Relaxed crystal structures

HfTi2Mn8Zn (Cm), relaxed in r2SCAN:
{"group": "Cm", "cell": {"a": 8.637, "b": 5.125, "c": 7.995, "beta": 90.36}, "sites": [["Hf", "2a", 0, 0, 0], ["Ti", "2a", 0.007, 0, 0.6384], ["Ti", "2a", 0.3172, 0, 0.1513], ["Mn", "2a", 0.4857, 0, 0.8167], ["Mn", "2a", 0.6548, 0, 0.0721], ["Mn", "2a", 0.6656, 0, 0.5725], ["Mn", "2a", 0.8376, 0, 0.3201], ["Mn", "4b", 0.0787, 0.2432, 0.3271], ["Mn", "4b", 0.248, 0.2455, 0.8244], ["Zn", "2a", 0.325, 0, 0.5122]]}

HfMn3Co4 (Im-3m), relaxed in r2SCAN:
{"group": "Im-3m", "cell": {"a": 5.869}, "sites": [["Hf", "2a", 0, 0, 0], ["Mn", "6b", 0, 0.5, 0.5], ["Co", "8c", 0.25, 0.25, 0.25]]}

HfMn3Co3Ru (R-3m), relaxed in r2SCAN:
{"group": "R-3m", "cell": {"a": 8.397, "c": 5.169}, "sites": [["Hf", "3a", 0, 0, 0], ["Ru", "3b", 0, 0, 0.5], ["Mn", "9e", 0.5, 0, 0], ["Co", "9d", 0.5, 0, 0.5]]}

HfMn3Co3Ni (R-3m), relaxed in r2SCAN:
{"group": "R-3m", "cell": {"a": 8.346, "c": 5.133}, "sites": [["Hf", "3a", 0, 0, 0], ["Ni", "3b", 0, 0, 0.5], ["Mn", "9e", 0.5, 0, 0], ["Co", "9d", 0.5, 0, 0.5]]}

HfMn3Co3Ni (R-3m), relaxed in OFR2:
{"group": "R-3m", "cell": {"a": 8.274, "c": 5.093}, "sites": [["Hf", "3a", 0, 0, 0], ["Ni", "3b", 0, 0, 0.5], ["Mn", "9e", 0.5, 0, 0], ["Co", "9d", 0.5, 0, 0.5]]}
